Relaxed point defects in BaSrHfNbO6 (F-43m)

Each is one defect in a periodic cell, named by the atoms that it adds and removes. Nearby atoms may have rearranged, and its site needn't be the most stable one. Unless it was free, the lattice is the bulk crystal's, which may come from another functional.

One O vacancy (Ba6Hf6Nb6O35Sr6, net moment 0.7 μB), relaxed in r2SCAN:
59
Lattice="8.2167 4.1084 -4.1084 4.1084 -8.2167 -4.1084 -8.2167 4.1084 -4.1084" pbc="T T T"
Nb 6.171 -2.05 -10.272
O 1.964 0.029 -10.311
Nb 2.065 2.055 -10.272
O 4.11 1.917 -10.134
Ba -4.098 -4.1 -8.212
Ba 4.08 -4.073 -8.191
Sr 8.218 -4.117 -8.197
O -2.107 -2.04 -8.236
O 2.128 -2.016 -8.235
O 6.064 -2.029 -8.249
Sr 4.052 -0.062 -8.155
Ba 0.01 0.003 -8.22
Ba 8.213 -0.003 -8.214
O -1.943 2.082 -8.187
O 1.964 2.095 -8.245
Sr 0.001 4.089 -8.208
O -4.073 2.104 -6.255
O 0.035 6.244 -6.256
Hf 2.055 -6.162 -6.161
Nb 6.168 -6.155 -6.159
O 4.143 -6.07 -6.212
O -1.917 -4.131 -6.194
O 1.923 -4.117 -6.188
O 6.273 -4.138 -6.19
Hf -2.043 -2.056 -6.161
Hf 6.149 -2.053 -6.164
Nb 1.909 -2.049 -6.168
O 8.253 -1.978 -6.239
O -6.051 -0.026 -6.186
O -2.107 0.019 -6.177
O 2.128 0.018 -6.201
O 6.064 0.032 -6.188
Nb -2.049 2.05 -6.17
Hf 2.052 2.066 -6.161
O 4.144 2.147 -6.244
Nb 6.171 2.055 -6.166
O -1.969 4.083 -6.187
O 1.941 4.146 -6.189
Hf -2.057 6.161 -6.174
O -0.031 1.977 -6.053
O -4.14 6.053 -6.086
O 4.12 -2.174 -6.043
O 8.191 1.92 -5.99
O 4.082 5.99 -6.028
Sr 4.051 -4.046 -4.171
O 2.165 -6.139 -4.082
O -1.917 -2.023 -4.085
O 1.923 -2.029 -4.1
Ba -4.098 -0.005 -4.117
Sr 0.011 0.01 -4.108
Ba 4.08 -0.026 -4.144
O -6.037 2.078 -4.078
O -2.148 2.069 -4.137
O 2.139 2.079 -4.083
O 6.05 2.08 -4.146
Sr -4.097 4.108 -4.118
Hf 2.055 -2.056 -2.055
O -1.929 -0.03 -2.078
O 1.961 0.029 -2.069
